Relaxed point defects in Sr4Li4AsSb3 (P63/mmc)

Each is one defect in a periodic cell, named by the atoms that it adds and removes. Nearby atoms may have rearranged, and its site needn't be the most stable one. Unless it was free, the lattice is the bulk crystal's, which may come from another functional.

Sb in place of one Li atom (As6Li23Sb19Sr24, charge -1, atomic moments summing to 0.4 μB), loosely relaxed in r2SCAN:
72
Lattice="9.4352 0 -8.4479 -4.7176 8.1711 -8.4479 4.7176 8.1711 8.4479" pbc="T T T"
Sr 4.701 8.143 -12.673
Sr 0.033 8.19 -12.645
Li 4.735 11.044 -10.712
Sb 4.716 5.455 -10.568
Sb 7.061 9.54 -10.568
Sb 2.369 9.555 -10.566
Li 2.253 6.756 -10.501
Li 7.167 6.753 -10.529
Sr -0.028 8.148 -8.469
Sr 7.022 12.271 -8.472
Sr 2.415 4.083 -8.437
Sr 7.051 4.099 -8.434
Sr 4.712 8.196 -8.45
Sr 9.396 8.199 -8.443
Li 6.974 1.424 -6.35
As 4.77 2.79 -6.361
Li -0.005 5.434 -6.439
Sb 2.351 6.803 -6.37
Li 2.248 9.585 -6.368
Li 9.404 13.48 -6.397
Sb 9.434 2.73 -6.341
Li 9.414 5.457 -6.323
Sb -2.391 6.756 -6.338
Sb 7.048 6.843 -6.343
Li -2.401 9.47 -6.306
Li 7.15 9.623 -6.333
As -0.14 10.429 -6.302
Sb 4.676 10.928 -6.344
As 9.394 10.912 -6.325
Li 4.745 13.642 -6.319
Sb 7.084 14.989 -6.333
Li 4.705 5.371 -6.225
Sr 7.064 4.081 -4.285
Sr 9.423 8.229 -4.26
Sr -2.216 12.283 -4.292
Sr -2.338 4.095 -4.226
Sr 2.291 4.114 -4.221
Sr -0.011 8.088 -4.197
Sr 4.678 8.228 -4.24
Sr 2.386 12.317 -4.157
Sr 7.054 12.271 -4.212
Sb 4.713 5.463 -2.288
Li 7.18 6.777 -2.282
Li 4.714 2.736 -2.19
As 9.438 5.475 -2.157
Li 11.686 6.757 -2.195
Li 9.439 10.902 -2.15
Sb 2.352 1.367 -2.125
Li 0.014 2.846 -2.054
As -0.014 5.446 -2.116
Li 2.242 6.747 -2.055
Sb 2.358 9.526 -2.092
Sb 7.066 9.545 -2.124
Sb 11.816 9.545 -2.135
Li -0.006 10.882 -2.094
As 4.719 13.625 -2.084
Li 4.713 11.007 -1.986
Sb -0.008 13.621 -1.986
Li 2.458 14.928 -2.046
Sr 7.135 4.198 -0.108
Sr 9.465 8.182 -0.062
Sr 2.483 4.102 0.038
Sr 4.753 8.031 0.025
Sr 14.134 8.173 -0.004
Sr 2.328 12.235 0.023
Sb 4.95 4.979 2.09
Sb 2.196 6.948 2.093
Sb 7.294 7.027 2.104
Li 2.246 9.647 2.089
Li 7.246 9.706 2.123
Sb 4.727 10.876 2.076
Sr 4.746 8.052 4.169

Sb in place of one Sr atom (As6Li24Sb19Sr23, charge +1), relaxed in r2SCAN:
72
Lattice="9.4352 0 -8.4479 -4.7176 8.1711 -8.4479 4.7176 8.1711 8.4479" pbc="T T T"
Sr 4.719 8.208 -12.675
Li 4.746 11.054 -10.824
Li 7.214 6.766 -10.739
Sb 4.735 5.466 -10.493
Li 2.302 6.815 -10.484
Sb 7.106 9.542 -10.539
Sb 2.419 9.561 -10.409
Sr 7.24 4.162 -8.463
Sr 4.816 8.212 -8.469
Sr 6.889 12.356 -8.534
Sb 0.007 7.352 -8.299
Li -2.064 9.551 -7.078
Li 2.082 9.57 -7.062
Li 9.433 13.485 -6.744
Li 4.735 5.31 -6.557
Li 6.956 1.439 -6.463
Li 7.187 9.625 -6.492
As 0.001 11.013 -6.483
As 4.707 2.724 -6.36
Sb -2.263 6.791 -6.385
Sb 2.29 6.795 -6.377
As 9.466 10.897 -6.419
Sb 9.442 2.714 -6.276
Sb 7.051 6.818 -6.252
Sb 4.702 10.936 -6.26
Sb 7.087 14.993 -6.255
Li 4.737 13.649 -6.067
Li 9.413 5.434 -5.794
Li 0.037 5.391 -5.593
Sr 2.114 12.152 -4.359
Sr 0.001 8.479 -4.342
Sr -2.171 12.127 -4.342
Sr 7.324 12.208 -4.307
Sr 6.862 3.979 -4.188
Sr 4.685 8.236 -4.249
Sr 9.42 8.339 -4.244
Sr 11.625 12.157 -4.233
Sr 4.73 0.189 -4.086
Sr 2.589 3.922 -4.137
Li -0.026 2.848 -2.364
Li 11.68 6.736 -2.396
Li 7.144 6.788 -2.397
As -0.005 5.463 -2.277
Li 2.234 6.784 -2.321
Li 4.715 11.024 -2.275
As 9.418 5.488 -2.224
Sb 11.769 9.544 -2.083
Sb 2.359 9.562 -2.088
Sb 7.06 9.583 -2.085
Sb 4.691 5.477 -2.012
Sb 0.006 13.609 -1.994
Li 2.432 14.957 -2.026
Sb 2.325 1.367 -1.936
As 4.735 13.694 -1.888
Li 9.434 10.913 -1.774
Li 0 10.906 -1.683
Li 4.717 2.345 -0.915
Sr 2.129 4.268 -0.053
Sr 7.265 4.285 -0.094
Sr 0.009 8.035 -0.004
Sr 9.431 8.055 -0.035
Sr 4.726 8.205 -0.005
Sr 14.047 8.22 -0.021
Sr 2.504 12.224 0.043
Sr 6.985 12.236 0.062
Li 4.713 5.397 1.798
Li 7.2 9.569 2.035
Li 2.286 9.568 2.053
Sb 2.348 6.826 2.207
Sb 7.113 6.829 2.203
Sb 4.743 10.875 2.251
Sr 4.763 8.128 4.263

Sb in place of one Sr atom (As6Li24Sb19Sr23, charge -1), relaxed in r2SCAN:
72
Lattice="9.4352 0 -8.4479 -4.7176 8.1711 -8.4479 4.7176 8.1711 8.4479" pbc="T T T"
Sr 4.53 8.111 -12.596
Li 7.248 6.72 -10.82
Sb 7.112 9.514 -10.756
Sb 4.841 5.398 -10.668
Li 4.765 11.012 -10.634
Sb 2.407 9.566 -10.461
Li 1.093 7.333 -9.154
Sr 7.12 4.11 -8.522
Sr 4.817 8.118 -8.529
Sr 9.342 8.208 -8.476
Sr -4.532 8.284 -8.418
Sr 7.204 12.082 -8.431
Sb -1.047 8.936 -7.925
Li 1.957 9.441 -7.09
Li 0.034 5.558 -6.832
Li 6.978 1.405 -6.491
Sb 2.453 6.746 -6.487
Li 4.785 13.6 -6.515
Sb 7.114 14.974 -6.493
As 4.766 2.715 -6.414
Li 4.782 5.301 -6.391
Li 9.44 5.437 -6.407
Sb 4.745 10.866 -6.421
As 9.512 10.867 -6.358
Sb 9.397 2.727 -6.256
Sb 7.108 6.806 -6.285
Li 9.434 13.48 -6.317
Sb -2.345 6.808 -6.211
As -0.018 10.891 -6.054
Li 7.218 9.607 -5.989
Li -2.38 9.643 -5.652
Sr 6.994 3.984 -4.265
Sr 2.346 4.208 -4.262
Sr 0.229 8.059 -4.292
Sr 4.616 8.171 -4.303
Sr 11.753 4.292 -4.151
Sr 9.595 8.09 -4.233
Sr 2.501 12.223 -4.248
Sr 6.999 12.422 -4.133
Sr 4.881 16.173 -4.113
Sb 2.357 1.358 -2.473
Li 7.191 6.747 -2.39
Li 0.042 10.876 -2.424
Sb 7.113 9.517 -2.298
Li 9.498 10.871 -2.319
Li 0.033 2.826 -2.228
As 0.051 5.417 -2.109
Sb 4.731 5.4 -2.077
As 9.488 5.48 -2.121
Sb 2.384 9.474 -2.064
Sb 11.861 9.504 -2.103
As 4.707 13.479 -2.115
Sb 0.065 13.625 -2.091
Li 4.738 2.614 -1.997
Li 4.741 10.937 -2.033
Li 2.612 14.939 -1.955
Li 2.288 6.691 -1.77
Li 11.757 6.753 -1.697
Sr 7.259 4.21 -0.131
Sr 7.217 12.193 -0.09
Sr 2.33 3.869 0.045
Sr 4.868 8.159 -0.036
Sr 9.349 8.266 -0.015
Sr 2.332 12.192 -0.049
Li 2.327 9.547 1.919
Li 4.753 5.297 1.981
Sb 2.395 6.773 1.962
Sb 4.777 10.887 2.023
Sb 7.127 6.782 2.111
Li 7.248 9.589 2.457
Sr 2.466 12.156 4.146
Sr 4.696 8.08 4.181

Sb in place of one Sr atom (As6Li24Sb19Sr23, charge -3), relaxed in r2SCAN:
72
Lattice="9.4352 0 -8.4479 -4.7176 8.1711 -8.4479 4.7176 8.1711 8.4479" pbc="T T T"
Sr 0.207 8.134 -12.616
Sr 4.586 8.143 -12.542
Li 7.276 6.7 -10.996
Sb 4.846 5.4 -10.521
Sb 7.12 9.529 -10.543
Li 4.761 11.018 -10.547
Sb 2.378 9.555 -10.409
Li 1.061 7.072 -9.423
Sr 7.198 4.168 -8.476
Sr 9.302 8.069 -8.46
Sr 2.513 4.006 -8.436
Sb -1.439 8.014 -8.385
Sr -4.595 8.156 -8.444
Sr 4.74 8.163 -8.44
Sr 7.068 12.23 -8.379
Sr 2.499 12.311 -8.379
Li 1.041 9.195 -7.57
Li 7.029 1.406 -6.576
Li 0.023 5.663 -6.487
As 4.81 2.72 -6.444
Li 4.776 5.312 -6.369
Sb 2.425 6.81 -6.44
As 9.466 10.864 -6.363
Li 9.475 13.464 -6.352
Sb 7.128 14.976 -6.397
Sb 9.469 2.677 -6.275
Li -2.165 9.53 -6.271
Sb 4.795 10.87 -6.342
Li 9.499 5.409 -6.25
Sb 7.116 6.787 -6.2
Li 7.207 9.598 -6.196
As -0.022 11.079 -6.1
Li 4.763 13.57 -5.854
Sb -2.376 6.736 -5.79
Sr 4.627 8.191 -4.255
Sr 9.593 8.225 -4.278
Sr 0.212 8.336 -4.258
Sr 2.332 12.103 -4.272
Sr 7.034 3.958 -4.226
Sr 2.293 4.333 -4.187
Sr -2.27 12.251 -4.193
Sr 7.184 12.319 -4.157
Sb 2.354 1.456 -2.621
As 4.711 13.453 -2.585
Li 7.229 6.719 -2.383
Li 2.532 14.982 -2.307
Li 0.037 2.847 -2.154
Sb 7.153 9.5 -2.191
Li 4.774 10.967 -2.184
Sb 4.764 5.421 -2.061
As 9.482 5.449 -2.133
Sb 0.022 13.648 -2.089
Li 4.719 2.611 -1.968
As 0.088 5.434 -2.001
Li 11.725 6.726 -1.971
Sb 11.859 9.493 -2.036
Li 9.523 10.86 -1.963
Sb 2.408 9.534 -1.909
Li 0.054 10.921 -1.874
Li 2.323 6.729 -1.669
Sr 2.588 12.648 -0.138
Sr 9.387 8.087 0.034
Sr 4.925 8.185 0.002
Sr 2.461 3.829 0.065
Li 2.291 9.666 1.508
Sb 2.39 6.819 1.979
Sb 4.763 10.976 2.006
Li 4.752 5.396 2.104
Sb 7.124 6.824 2.17
Li 7.261 9.655 2.554
Sr 4.635 8.176 4.141
Sr 2.339 12.024 4.153

Sb in place of one Sr atom (As6Li24Sb19Sr23, charge -5), relaxed in r2SCAN:
72
Lattice="9.4352 0 -8.4479 -4.7176 8.1711 -8.4479 4.7176 8.1711 8.4479" pbc="T T T"
Sr 0.139 8.217 -12.572
Sr 4.581 8.177 -12.555
Li 7.156 6.716 -11.027
Li 4.777 11.067 -10.56
Sb 7.129 9.554 -10.5
Sb 4.741 5.424 -10.365
Sb 2.44 9.588 -10.422
Li 1.36 6.94 -9.789
Sb -0.984 7.629 -8.597
Sr -4.318 8.135 -8.492
Sr 7.2 4.224 -8.441
Sr 9.304 8.049 -8.441
Sr 4.743 8.182 -8.394
Sr 2.427 12.281 -8.386
Sr 7.047 12.268 -8.378
Sr 2.489 4.005 -8.314
Li 1.196 8.996 -7.534
Li 7.067 1.406 -6.696
Li -0.024 5.851 -6.61
Li -1.926 9.351 -6.611
As 4.797 2.708 -6.389
Li 4.792 5.331 -6.369
Sb 4.801 10.888 -6.366
Sb 7.132 15.005 -6.421
Sb 9.509 2.685 -6.329
Sb 2.501 6.816 -6.264
As 9.443 10.883 -6.336
As -0.001 11.069 -6.295
Li 9.49 13.498 -6.346
Li 7.202 9.615 -6.212
Sb 7.126 6.798 -6.145
Li 9.474 5.411 -6.041
Li 4.754 13.588 -5.743
Sb -2.479 6.732 -5.598
Sr 2.296 12.075 -4.331
Sr 11.752 12.068 -4.275
Sr -2.218 12.169 -4.251
Sr 6.919 3.907 -4.17
Sr 2.305 4.325 -4.178
Sr 4.662 8.222 -4.212
Sr 0.133 8.294 -4.234
Sr 9.578 8.271 -4.223
Sr 7.221 12.335 -4.164
As 4.683 13.42 -2.866
Sb 2.178 1.538 -2.696
Li 7.214 6.73 -2.368
Li 2.546 15.029 -2.441
Li -0.026 2.9 -2.154
As 9.49 5.486 -2.158
Sb 7.151 9.536 -2.152
Li 4.78 11.006 -2.215
Sb 0.022 13.643 -2.136
As 0.046 5.496 -1.989
Sb 4.75 5.483 -2.027
Sb 11.838 9.527 -1.966
Li 2.31 6.807 -1.872
Li 11.745 6.751 -1.948
Sb 2.384 9.566 -1.933
Li 9.505 10.897 -1.873
Li 0.053 10.936 -1.783
Li 4.52 1.821 -1.293
Sr 2.64 12.698 -0.18
Sr 2.373 4.036 -0.018
Sr 4.884 8.22 -0.002
Sr 9.362 8.071 0.053
Li 2.262 9.711 1.537
Sb 2.355 6.847 2.035
Sb 4.703 11.02 1.972
Li 4.736 5.422 2.055
Sb 7.09 6.844 2.154
Li 7.181 9.663 2.624
Sr 4.582 8.225 4.146

Sb in place of one Sr atom (As6Li24Sb19Sr23, charge -2, atomic moments summing to 0.4 μB), relaxed in r2SCAN:
72
Lattice="9.4352 0 -8.4479 -4.7176 8.1711 -8.4479 4.7176 8.1711 8.4479" pbc="T T T"
Sr 4.599 8.116 -12.602
Sr 0.195 7.984 -12.549
Li 7.232 6.722 -10.861
Li 4.777 11.028 -10.675
Sb 4.822 5.401 -10.573
Sb 7.112 9.518 -10.636
Sb 2.435 9.578 -10.501
Li 1.103 7.312 -9.212
Sr 7.16 4.127 -8.518
Sr 4.779 8.158 -8.518
Sr 9.343 8.211 -8.469
Sr -4.546 8.221 -8.398
Sb -1.215 8.785 -8.447
Sr 7.213 12.091 -8.423
Li 1.819 9.515 -7.002
Li -0.012 5.603 -6.797
Li 6.99 1.399 -6.521
As 4.766 2.727 -6.453
Li 4.762 5.322 -6.492
Sb 2.408 6.793 -6.502
Li 4.791 13.594 -6.454
Sb 7.114 14.968 -6.456
Sb 4.74 10.871 -6.396
Sb 9.427 2.716 -6.269
Li 9.452 5.43 -6.35
As 9.499 10.847 -6.324
Li 9.448 13.473 -6.33
Sb 7.102 6.802 -6.243
Sb -2.386 6.766 -6.088
Li -2.236 9.619 -6.034
Li 7.205 9.596 -6.008
As 0.008 10.994 -5.759
Sr 6.957 3.948 -4.296
Sr 2.334 4.28 -4.28
Sr 0.176 8.11 -4.271
Sr 4.582 8.17 -4.295
Sr 11.802 4.219 -4.164
Sr 9.608 8.121 -4.227
Sr 2.485 12.245 -4.222
Sr 7.045 12.409 -4.128
Sb 2.345 1.398 -2.572
Li 0.053 10.903 -2.606
Li 7.196 6.731 -2.458
Sb 7.112 9.5 -2.275
Li 0.021 2.849 -2.234
Li 9.497 10.872 -2.188
As 0.051 5.424 -2.083
Sb 4.735 5.394 -2.069
As 9.497 5.487 -2.12
Sb 11.864 9.501 -2.072
Li 4.736 10.911 -2.086
As 4.742 13.434 -2.143
Sb 2.387 9.469 -2.014
Sb 0.08 13.655 -2.011
Li 4.753 2.591 -1.942
Li 2.671 14.937 -1.885
Li 2.281 6.693 -1.763
Li 11.762 6.743 -1.741
Sr 7.286 4.219 -0.135
Sr 7.161 12.212 -0.085
Sr 4.862 8.143 -0.021
Sr 9.365 8.221 -0.019
Sr 2.331 12.196 -0.027
Sr 2.403 3.866 0.065
Li 2.328 9.54 1.906
Sb 2.4 6.768 1.986
Li 4.79 5.287 2.096
Sb 7.146 6.803 2.109
Sb 4.78 10.885 2.068
Li 7.272 9.597 2.436
Sr 4.673 8.058 4.186
Sr 2.408 12.151 4.174

Sb in place of one Sr atom (As6Li24Sb19Sr23, charge -4, atomic moments summing to 0.3 μB), loosely relaxed in r2SCAN:
72
Lattice="9.4352 0 -8.4479 -4.7176 8.1711 -8.4479 4.7176 8.1711 8.4479" pbc="T T T"
Sr 0.185 8.146 -12.593
Sr 4.603 8.126 -12.547
Li 7.238 6.683 -11.018
Li 4.775 11.028 -10.574
Sb 4.811 5.392 -10.45
Sb 7.123 9.532 -10.538
Sb 2.411 9.57 -10.421
Li 1.099 7.05 -9.46
Sr 7.191 4.167 -8.47
Sb -1.288 8.023 -8.47
Sr 9.287 8.069 -8.457
Sr 2.517 4 -8.4
Sr -4.503 8.15 -8.44
Sr 4.747 8.166 -8.422
Sr 7.075 12.22 -8.366
Sr 2.513 12.309 -8.373
Li 1.079 9.186 -7.573
Li 7.042 1.395 -6.581
Li -0.005 5.746 -6.551
As 4.815 2.706 -6.417
Li 4.78 5.311 -6.38
Sb 2.446 6.806 -6.41
Sb 7.125 14.976 -6.399
Sb 9.478 2.674 -6.272
Li 9.496 5.404 -6.27
Li -2.133 9.464 -6.317
Sb 4.799 10.868 -6.339
As 9.453 10.86 -6.346
Li 9.483 13.467 -6.332
Sb 7.117 6.779 -6.175
Li 7.203 9.592 -6.173
As -0.019 11.073 -6.101
Li 4.762 13.575 -5.84
Sb -2.427 6.716 -5.698
Sr 9.596 8.215 -4.275
Sr 0.181 8.314 -4.265
Sr 2.332 12.106 -4.281
Sr 7.014 3.939 -4.225
Sr 2.267 4.341 -4.189
Sr 4.626 8.186 -4.248
Sr -2.262 12.246 -4.208
Sr 7.19 12.326 -4.15
Sb 2.271 1.494 -2.712
As 4.705 13.452 -2.635
Li 7.226 6.711 -2.379
Li 2.536 15.029 -2.333
Li 0.014 2.859 -2.174
Sb 7.149 9.498 -2.193
Li 4.773 10.976 -2.153
As 9.492 5.459 -2.126
Sb 0.025 13.653 -2.098
As 0.076 5.442 -1.98
Sb 4.763 5.396 -2.04
Sb 11.85 9.491 -2.02
Li 9.517 10.862 -1.97
Li 4.684 2.517 -1.896
Li 11.736 6.731 -1.935
Sb 2.402 9.532 -1.917
Li 0.059 10.923 -1.89
Li 2.321 6.721 -1.642
Sr 2.614 12.719 -0.15
Sr 4.923 8.189 0.005
Sr 2.456 3.796 0.064
Sr 9.378 8.091 0.05
Li 2.28 9.686 1.485
Sb 2.384 6.821 1.97
Sb 4.741 11.002 1.954
Li 4.751 5.395 2.091
Sb 7.118 6.83 2.161
Li 7.234 9.667 2.584
Sr 4.619 8.2 4.124
Sr 2.34 12.04 4.147

Li in place of one As atom (As5Li25Sb18Sr24, charge +4), relaxed in r2SCAN:
72
Lattice="9.4352 0 -8.4479 -4.7176 8.1711 -8.4479 4.7176 8.1711 8.4479" pbc="T T T"
Sr 7.106 4.139 -12.568
Sr 4.77 8.001 -12.641
Li 4.706 10.767 -11.219
Sb 2.359 9.562 -10.575
Li 2.262 6.761 -10.516
Sb 7.067 9.57 -10.461
Sb 4.723 5.473 -10.402
Li 7.175 6.754 -10.273
Sr 6.956 3.957 -8.351
Sr 2.283 4.116 -8.406
Sr 0.039 8.122 -8.387
Sr 4.643 8.285 -8.424
Sr 9.455 8.349 -8.353
Sr 9.35 16.268 -8.416
Sr 2.208 12.13 -8.28
Sr 7.236 12.19 -8.287
Li 9.428 5.461 -7.482
Li 4.675 5.399 -6.488
As 4.667 2.712 -6.359
Li -2.285 9.516 -6.443
As 0.033 10.853 -6.36
As 9.448 10.945 -6.359
Li 0.005 5.45 -6.328
Sb -2.35 6.789 -6.295
Sb 2.345 6.813 -6.252
Li 7.099 9.58 -6.29
Sb 4.707 10.923 -6.307
Li 9.468 13.507 -6.293
Li 4.723 13.619 -6.274
Sb 7.064 14.956 -6.299
Li 2.249 9.571 -6.187
Li 7.023 1.351 -6.133
Sb 7.171 6.758 -6.064
Sb 9.436 2.832 -6.021
Li 9.435 5.452 -5.098
Sr 6.608 3.892 -4.324
Sr 9.434 8.675 -4.319
Sr -1.929 11.971 -4.325
Sr 2.352 4.082 -4.16
Sr 4.605 8.206 -4.195
Sr -0.016 8.118 -4.13
Sr 2.43 12.29 -4.121
Sr 7.05 12.3 -4.136
Sr 4.666 16.271 -4.123
Li 11.91 6.871 -2.786
Li 6.975 6.87 -2.618
Sb 7.101 9.517 -2.071
Sb 11.766 9.514 -2.056
Li 4.721 10.989 -2.057
Sb -0.03 13.606 -2.092
Sb 2.337 1.352 -1.967
Li 4.684 2.669 -1.955
Sb 4.744 5.432 -2.01
Sb 2.376 9.515 -2.019
Li 0.059 10.892 -1.967
Li 9.405 10.95 -1.951
As 4.715 13.615 -2.05
Li 0.001 2.848 -1.944
Li 2.247 6.738 -1.946
Li 2.441 14.917 -1.948
As -0.006 5.448 -1.723
Sr 4.784 8.166 0.042
Sr 2.497 4.02 0.095
Sr 2.405 12.266 0.06
Sr 9.456 8.357 0.169
Sb 7.109 6.806 2.11
Li 2.337 9.61 2.124
Li 7.16 9.611 2.123
Li 4.754 5.401 2.205
Sb 4.729 10.912 2.195
Sb 2.267 6.755 2.427
Sr 4.863 8.261 4.256

Li in place of one As atom (As5Li25Sb18Sr24, charge -2, atomic moments summing to 0.5 μB), relaxed in r2SCAN:
72
Lattice="9.4352 0 -8.4479 -4.7176 8.1711 -8.4479 4.7176 8.1711 8.4479" pbc="T T T"
Sr 4.726 8.175 -12.679
Sb 4.72 5.448 -10.56
Li 2.262 6.732 -10.605
Sb 2.33 9.486 -10.573
Sb 7.103 9.484 -10.563
Li 4.719 10.9 -10.644
Li 7.18 6.735 -10.529
Sr 0.016 8.146 -8.479
Sr 4.712 8.194 -8.461
Sr 7.126 12.226 -8.455
Sr 7.146 4.113 -8.439
Sr 9.438 8.09 -8.434
Sr 2.306 12.204 -8.449
Li 4.714 13.627 -6.81
Li -2.255 9.59 -6.452
Sb 9.442 2.703 -6.379
Li 4.715 5.336 -6.401
Sb 7.064 6.811 -6.386
Li 7.174 9.587 -6.358
As 0.007 10.884 -6.351
Li 6.99 1.414 -6.331
As 4.713 2.731 -6.346
Li 0.003 5.448 -6.328
Sb -2.352 6.806 -6.344
Sb 2.357 6.807 -6.339
Li 2.264 9.586 -6.304
Sb 4.719 10.879 -6.294
As 9.439 10.897 -6.348
Li 9.439 13.501 -6.332
Sb 7.093 14.985 -6.299
Li 9.443 5.436 -5.839
Sr -2.27 12.203 -4.251
Sr 2.407 12.297 -4.25
Sr 7.022 12.289 -4.255
Sr -2.352 4.085 -4.213
Sr 2.359 4.1 -4.21
Sr 6.989 4.058 -4.238
Sr -0.008 8.173 -4.221
Sr 4.738 8.154 -4.227
Sr 9.427 8.251 -4.238
Sr 4.724 16.267 -4.236
As 0.001 5.448 -2.167
Li 4.705 11.022 -2.172
Li 2.464 14.932 -2.172
Sb 2.355 1.361 -2.113
Li 4.691 2.709 -2.096
Li 0.011 2.84 -2.08
Sb 4.661 5.448 -2.105
Li 9.423 5.443 -2.13
Li 2.243 6.766 -2.106
Li 7.08 6.81 -2.06
Li 11.78 6.802 -2.142
Sb 2.359 9.537 -2.12
Sb 7.048 9.583 -2.112
Sb 11.816 9.583 -2.128
Li 0.021 10.878 -2.093
Li 9.432 10.924 -2.101
Sb 0.052 13.614 -2.113
As 4.717 13.62 -2.074
Sr 2.285 4.14 -0.006
Sr 4.724 8.172 -0.008
Sr 14.134 8.162 -0.02
Sr 9.438 8.252 0.008
Sr 2.371 12.271 -0.028
Sr 7.06 12.26 -0.021
Li 4.722 5.345 2.076
Sb 2.371 6.816 2.071
Sb 7.066 6.823 2.143
Li 2.259 9.593 2.078
Sb 4.718 10.899 2.106
Li 7.18 9.594 2.179
Sr 4.709 8.162 4.225

Li in place of one As atom (As5Li25Sb18Sr24, charge -4), relaxed in r2SCAN:
72
Lattice="9.4352 0 -8.4479 -4.7176 8.1711 -8.4479 4.7176 8.1711 8.4479" pbc="T T T"
Sr 4.736 8.195 -12.671
Sb 4.715 5.447 -10.576
Li 2.245 6.716 -10.612
Sb 2.312 9.467 -10.562
Sb 7.12 9.467 -10.557
Li 4.734 10.861 -10.57
Li 7.19 6.737 -10.531
Sr 0.013 8.138 -8.474
Sr 4.715 8.184 -8.46
Sr 7.124 12.229 -8.459
Sr 9.419 16.322 -8.457
Sr 7.127 4.113 -8.448
Sr 9.436 8.098 -8.439
Li 4.719 13.622 -6.773
Li 6.985 1.416 -6.367
As 4.721 2.736 -6.354
Sb 9.445 2.708 -6.412
Li 4.717 5.332 -6.38
Sb 7.064 6.813 -6.394
Li -2.24 9.601 -6.431
Li 7.179 9.591 -6.36
As 9.434 10.895 -6.352
Li 0.004 5.45 -6.334
Sb -2.353 6.811 -6.341
Sb 2.358 6.807 -6.341
Li 2.26 9.589 -6.319
As 0.014 10.889 -6.344
Sb 4.717 10.877 -6.285
Li 9.436 13.5 -6.303
Sb 7.092 14.993 -6.284
Li 9.441 5.445 -5.879
Sr 7.024 12.284 -4.251
Sr 7.018 4.048 -4.227
Sr -2.342 4.082 -4.209
Sr 2.345 4.107 -4.213
Sr -0.005 8.17 -4.216
Sr 4.729 8.161 -4.227
Sr 9.433 8.254 -4.238
Sr -2.314 12.21 -4.225
Sr 2.398 12.281 -4.239
Sr 4.734 16.275 -4.238
As 0.003 5.444 -2.163
Li 4.713 11.027 -2.164
Li 2.468 14.937 -2.192
Sb 2.352 1.358 -2.115
Li 4.687 2.706 -2.1
Li 0.02 2.841 -2.052
Sb 4.645 5.442 -2.124
Li 9.402 5.425 -2.134
Li 2.226 6.761 -2.091
Li 7.065 6.844 -2.13
Li 11.762 6.798 -2.142
Sb 2.357 9.533 -2.106
Sb 7.044 9.607 -2.118
Sb 11.829 9.586 -2.129
Li 0.019 10.881 -2.103
Li 9.436 10.921 -2.097
Sb 0.057 13.623 -2.115
As 4.713 13.62 -2.078
Sr 2.302 4.142 -0.001
Sr 7.028 4.057 -0.014
Sr 4.747 8.172 -0.019
Sr 9.427 8.217 -0.019
Sr 2.369 12.278 -0.032
Sr 7.061 12.263 -0.024
Li 4.72 5.341 2.116
Sb 2.378 6.815 2.058
Li 2.259 9.594 2.052
Sb 4.723 10.898 2.102
Sb 7.073 6.824 2.175
Li 7.198 9.602 2.166
Sr 4.699 8.173 4.214

Li in place of one As atom (As5Li25Sb18Sr24, charge -1, atomic moments summing to 0.3 μB), relaxed in r2SCAN:
72
Lattice="9.4352 0 -8.4479 -4.7176 8.1711 -8.4479 4.7176 8.1711 8.4479" pbc="T T T"
Sr 4.728 8.151 -12.693
Sb 4.719 5.452 -10.557
Li 2.258 6.727 -10.586
Sb 2.33 9.476 -10.588
Sb 7.108 9.48 -10.565
Li 4.718 10.86 -10.646
Li 7.182 6.732 -10.546
Sr 0.017 8.148 -8.469
Sr 4.715 8.183 -8.45
Sr 7.14 12.213 -8.453
Sr 7.148 4.113 -8.432
Sr 9.437 8.096 -8.433
Sr 2.294 12.186 -8.449
Li 4.715 13.624 -6.743
Li 4.714 5.335 -6.408
Sb -2.353 6.806 -6.35
Sb 7.065 6.81 -6.364
Li -2.252 9.586 -6.426
Li 7.173 9.587 -6.358
Li 6.99 1.415 -6.324
As 4.715 2.731 -6.347
Sb 9.438 2.703 -6.342
Li 0.005 5.449 -6.328
Sb 2.361 6.809 -6.34
Li 2.262 9.584 -6.295
As 0.007 10.885 -6.349
Sb 4.716 10.882 -6.317
As 9.44 10.898 -6.349
Li 9.441 13.5 -6.343
Sb 7.09 14.985 -6.328
Li 9.439 5.439 -5.909
Sr -2.256 12.197 -4.25
Sr 2.408 12.296 -4.255
Sr 7.026 12.285 -4.257
Sr -2.353 4.092 -4.225
Sr 2.361 4.098 -4.221
Sr 6.968 4.055 -4.24
Sr -0.01 8.164 -4.23
Sr 4.727 8.164 -4.237
Sr 9.422 8.269 -4.24
Sr 4.72 16.27 -4.245
Li 4.703 11.025 -2.154
Sb 2.358 1.362 -2.113
Li 4.689 2.707 -2.097
Li 0.013 2.847 -2.122
As 0.001 5.446 -2.15
Sb 4.652 5.45 -2.097
Li 9.43 5.442 -2.134
Li 2.237 6.765 -2.126
Li 7.045 6.827 -2.059
Li 11.813 6.821 -2.145
Sb 2.363 9.534 -2.121
Sb 7.045 9.587 -2.11
Sb 11.819 9.588 -2.117
Li 0.026 10.876 -2.096
Li 9.432 10.929 -2.102
Sb 0.06 13.615 -2.125
As 4.716 13.62 -2.092
Li 2.473 14.931 -2.128
Sr 2.283 4.134 0.005
Sr 4.703 8.189 0.004
Sr 9.441 8.274 0.009
Sr 2.38 12.265 -0.015
Sr 7.051 12.262 -0.013
Li 4.722 5.345 2.069
Sb 2.37 6.817 2.102
Sb 7.064 6.822 2.112
Li 2.26 9.596 2.09
Sb 4.719 10.899 2.118
Li 7.178 9.598 2.154
Sr 4.722 8.171 4.214
Sr 4.712 8.17 8.441
